Relaxed crystal structures

BiSb2Se5 (P63/mmc), relaxed in r2SCAN+rVV10:
{"group": "P6_3/mmc", "cell": {"a": 3.987, "c": 32.013}, "sites": [["Bi", "2a", 0, 0, 0], ["Sb", "4f", "1/3", "2/3", 0.1892], ["Se", "2b", 0, 0, 0.25], ["Se", "4f", "1/3", "2/3", 0.054], ["Se", "4f", "1/3", "2/3", 0.6405]]}

BiSb2Se5 (C2/m), relaxed in r2SCAN+rVV10:
{"group": "C2/m", "cell": {"a": 36.397, "b": 4.053, "c": 6.133, "beta": 94.32}, "sites": [["Bi", "4i", 0.4257, 0, 0.9341], ["Sb", "4i", 0.2989, 0, 0.1265], ["Sb", "4i", 0.8893, 0, 0.4464], ["Se", "4i", 0.7595, 0, 0.2745], ["Se", "4i", 0.8677, 0, 0.0344], ["Se", "4i", 0.9807, 0, 0.8374], ["Se", "4i", 0.3381, 0, 0.5211], ["Se", "4i", 0.4455, 0, 0.3554]]}

BiSb2Se5 (P-3m1), relaxed in r2SCAN+rVV10:
{"group": "P-3m1", "cell": {"a": 4.051, "c": 92.821}, "sites": [["Se", "1a", 0, 0, 0], ["Se", "2d", "1/3", "2/3", 0.0153], ["Se", "2d", "1/3", "2/3", 0.9568], ["Sb", "2c", 0, 0, 0.0598], ["Se", "2d", "1/3", "2/3", 0.0801], ["Sb", "2d", "1/3", "2/3", 0.8999], ["Se", "2c", 0, 0, 0.1167], ["Se", "2d", "1/3", "2/3", 0.1467], ["Sb", "2d", "1/3", "2/3", 0.8368], ["Se", "2c", 0, 0, 0.1833], ["Sb", "2d", "1/3", "2/3", 0.2035], ["Se", "2d", "1/3", "2/3", 0.78], ["Se", "2c", 0, 0, 0.25], ["Sb", "2d", "1/3", "2/3", 0.2666], ["Se", "2d", "1/3", "2/3", 0.7133], ["Sb", "2c", 0, 0, 0.3069], ["Se", "2d", "1/3", "2/3", 0.3234], ["Se", "2d", "1/3", "2/3", 0.6462], ["Bi", "2c", 0, 0, 0.3711], ["Se", "2d", "1/3", "2/3", 0.3923], ["Bi", "2d", "1/3", "2/3", 0.5865], ["Se", "2c", 0, 0, 0.4308], ["Se", "2d", "1/3", "2/3", 0.4615], ["Bi", "2d", "1/3", "2/3", 0.5212], ["Se", "1b", 0, 0, 0.5]]}

BiSb2Se5 (C2/m), relaxed in r2SCAN+rVV10:
{"group": "C2/m", "cell": {"a": 28.668, "b": 4.047, "c": 8.611, "beta": 116.51}, "sites": [["Bi", "4i", 0.3963, 0, 0.9565], ["Sb", "4i", 0.279, 0, 0.2187], ["Sb", "4i", 0.9238, 0, 0.4082], ["Se", "4i", 0.7396, 0, 0.3253], ["Se", "4i", 0.8476, 0, 0.0926], ["Se", "4i", 0.9582, 0, 0.8798], ["Se", "4i", 0.3676, 0, 0.4986], ["Se", "4i", 0.4707, 0, 0.2872]]}

BiSb2Se5 (C2/m), relaxed in r2SCAN+rVV10:
{"group": "C2/m", "cell": {"a": 40.642, "b": 4.001, "c": 5.975, "beta": 104.01}, "sites": [["Bi", "4i", 0.4407, 0, 0.8276], ["Sb", "4i", 0.3162, 0, 0.8403], ["Sb", "4i", 0.8674, 0, 0.3726], ["Se", "4i", 0.7731, 0, 0.7971], ["Se", "4i", 0.8877, 0, 0.8207], ["Se", "4i", 0.992, 0, 0.7931], ["Se", "4i", 0.3192, 0, 0.4071], ["Se", "4i", 0.4191, 0, 0.3678]]}

BiSb2Se5 (P2/c), relaxed in r2SCAN+rVV10:
{"group": "P2/c", "cell": {"a": 62.154, "b": 4.079, "c": 7.057, "beta": 93.36}, "sites": [["Se", "4g", 0.0101, 0.1735, 0.1221], ["Se", "4g", 0.0548, 0.2631, 0.853], ["Sb", "4g", 0.0795, 0.2572, 0.5308], ["Se", "4g", 0.1093, 0.2575, 0.2154], ["Sb", "4g", 0.1393, 0.2562, 0.8947], ["Se", "4g", 0.1639, 0.2537, 0.5764], ["Se", "4g", 0.2085, 0.2488, 0.2677], ["Sb", "4g", 0.2331, 0.2491, 0.9468], ["Se", "4g", 0.263, 0.2493, 0.6289], ["Sb", "4g", 0.293, 0.2493, 0.3106], ["Se", "4g", 0.3175, 0.2496, 0.99], ["Se", "4g", 0.3627, 0.2501, 0.6799], ["Bi", "4g", 0.3883, 0.25, 0.3596], ["Se", "4g", 0.4199, 0.25, 0.0424], ["Bi", "4g", 0.4515, 0.25, 0.7252], ["Se", "4g", 0.4771, 0.25, 0.405]]}

BiSb2Se5 (C2/m), no spin, relaxed in r2SCAN+rVV10:
{"group": "C2/m", "cell": {"a": 28.832, "b": 4.032, "c": 8.609, "beta": 116.44}, "sites": [["Sb", "4i", 0.3993, 0, 0.9783], ["Sb", "4i", 0.2785, 0, 0.2176], ["Bi", "4i", 0.9237, 0, 0.4296], ["Se", "4i", 0.7394, 0, 0.3223], ["Se", "4i", 0.8492, 0, 0.0926], ["Se", "4i", 0.9566, 0, 0.8922], ["Se", "4i", 0.3648, 0, 0.508], ["Se", "4i", 0.4725, 0, 0.2911]]}

BiSb2Se5 (C2/m), relaxed in r2SCAN+rVV10:
{"group": "C2/m", "cell": {"a": 21.842, "b": 4.061, "c": 23.13, "beta": 118.83}, "sites": [["Sb", "4i", 0.3865, 0, 1.0153], ["Sb", "4i", 0.2665, 0, 0.1276], ["Bi", "4i", 0.9514, 0, 0.1876], ["Se", "4i", 0.7158, 0, 0.1709], ["Se", "4i", 0.8267, 0, 0.0672], ["Se", "4i", 0.9396, 0, 0.9632], ["Se", "4i", 0.3867, 0, 0.2328], ["Se", "4i", 0.5002, 0, 0.1249], ["Sb", "4i", 0.8701, 0, 0.4805], ["Sb", "4i", 0.6362, 0, 0.379], ["Bi", "4i", 0.2568, 0, 0.3074], ["Se", "4i", 0.0419, 0, 0.3401], ["Se", "4i", 0.2592, 0, 0.4281], ["Se", "4i", 0.4761, 0, 0.5357], ["Se", "4i", 0.646, 0, 0.2729], ["Se", "4i", 0.8687, 0, 0.3689]]}

BiSb2Se5 (C2/m), relaxed in r2SCAN+rVV10:
{"group": "C2/m", "cell": {"a": 15.021, "b": 4.073, "c": 14.994, "beta": 97.85}, "sites": [["Se", "4i", 0.6274, 0, 0.4899], ["Sb", "4i", 0.2032, 0, 0.5944], ["Se", "4i", 0.8149, 0, 0.7156], ["Sb", "4i", 0.4219, 0, 0.8197], ["Se", "4i", 0.0241, 0, 0.927], ["Se", "4i", 0.0851, 0, 0.7212], ["Bi", "4i", 0.6863, 0, 0.8318], ["Se", "4i", 0.3059, 0, 0.9297]]}

BiSb2Se5 (C2/m), relaxed in r2SCAN+rVV10:
{"group": "C2/m", "cell": {"a": 23.02, "b": 3.897, "c": 12.301, "beta": 125.95}, "sites": [["Se", "4i", 0.964, 0, 0.8318], ["Bi", "4i", 0.5723, 0, -0.0433], ["Se", "4i", 0.1997, 0, 0.054], ["Sb", "4i", 0.8258, 0, 0.1852], ["Se", "4i", 0.4288, 0, 0.267], ["Se", "4i", 0.3818, 0, 0.4692], ["Se", "4i", 0.7029, 0, 0.3303], ["Sb", "4i", 0.8381, 0, 0.5566]]}

BiSb2Se5 (P21/m), relaxed in r2SCAN+rVV10:
{"group": "P2_1/m", "cell": {"a": 16.387, "b": 4.027, "c": 14.021, "beta": 99.58}, "sites": [["Se", "2e", 0.009, 0.75, 0.1174], ["Se", "2e", 0.7991, 0.25, 0.0585], ["Bi", "2e", 0.1112, 0.25, 0.0395], ["Se", "2e", 0.5208, 0.25, 0.1219], ["Se", "2e", 0.3092, 0.75, 0.0796], ["Bi", "2e", 0.6095, 0.75, 0.0262], ["Se", "2e", 0.6893, 0.75, 0.2809], ["Se", "2e", 0.8933, 0.25, 0.2751], ["Sb", "2e", 0.9984, 0.75, 0.3721], ["Se", "2e", 0.0945, 0.25, 0.492], ["Sb", "2e", 0.2267, 0.75, 0.6235], ["Se", "2e", 0.1874, 0.75, 0.2942], ["Se", "2e", 0.3833, 0.25, 0.2805], ["Sb", "2e", 0.4907, 0.75, 0.3699], ["Se", "2e", 0.5933, 0.25, 0.4873], ["Sb", "2e", 0.7293, 0.75, 0.608]]}

BiSb2Se5 (Pnnm), relaxed in r2SCAN+rVV10:
{"group": "Pnnm", "cell": {"a": 12.093, "b": 18.094, "c": 4.053}, "sites": [["Se", "4g", 0.3054, 0.8445, 0], ["Sb", "4g", 0.9465, 0.6157, 0], ["Se", "4g", 0.6231, 0.9363, 0], ["Sb", "4g", 0.2826, 0.5092, 0], ["Se", "4g", 0.9271, 0.044, 0], ["Se", "4g", 0.0523, 0.7389, 0], ["Bi", "4g", 0.721, 0.7987, 0], ["Se", "4g", 0.3708, 0.6376, 0]]}

BiSb2Se5 (Pbam), no spin, relaxed in r2SCAN+rVV10:
{"group": "Pbam", "cell": {"a": 12.129, "b": 18.607, "c": 4.077}, "sites": [["Se", "4g", 0.3122, 0.845, 0], ["Sb", "4h", 0.4528, 0.8834, 0.5], ["Se", "4g", 0.6206, 0.9445, 0], ["Sb", "4h", 0.7814, 0.9926, 0.5], ["Se", "4g", 0.9278, 0.0429, 0], ["Se", "4h", 0.5632, 0.765, 0.5], ["Bi", "4g", 0.7251, 0.8097, 0], ["Se", "4h", 0.8752, 0.8692, 0.5]]}

BiSb2Se5 (P21/m), relaxed in r2SCAN+rVV10:
{"group": "P2_1/m", "cell": {"a": 12.069, "b": 4.053, "c": 18.331, "beta": 88.92}, "sites": [["Se", "2e", 0.0525, 0.75, 0.7486], ["Sb", "2e", 0.1886, 0.25, 0.7906], ["Se", "2e", 0.3671, 0.75, 0.8482], ["Sb", "2e", 0.5242, 0.25, 0.9019], ["Se", "2e", 0.6727, 0.75, 0.9499], ["Se", "2e", 0.3043, 0.25, 0.6715], ["Bi", "2e", 0.4706, 0.75, 0.7136], ["Se", "2e", 0.6172, 0.25, 0.7755], ["Se", "2e", 0.8196, 0.75, 0.862], ["Sb", "2e", 0.9696, 0.25, 0.9112], ["Se", "2e", 0.8778, 0.25, 0.0386], ["Se", "2e", 0.5639, 0.25, 0.5766], ["Sb", "2e", 0.6911, 0.75, 0.5255], ["Se", "2e", 0.8092, 0.75, 0.6439], ["Bi", "2e", 0.9692, 0.25, 0.6009], ["Se", "2e", 0.8737, 0.25, 0.4674]]}

BiSb2Se5 (Pnnm), relaxed in r2SCAN+rVV10:
{"group": "Pnnm", "cell": {"a": 12.408, "b": 17.889, "c": 4.046}, "sites": [["Se", "4g", 0.3117, 0.8455, 0], ["Sb", "4g", 0.9495, 0.6166, 0], ["Se", "4g", 0.6254, 0.9363, 0], ["Bi", "4g", 0.2842, 0.5034, 0], ["Se", "4g", 0.9345, 0.0481, 0], ["Se", "4g", 0.059, 0.7378, 0], ["Sb", "4g", 0.7173, 0.8031, 0], ["Se", "4g", 0.3616, 0.6424, 0]]}
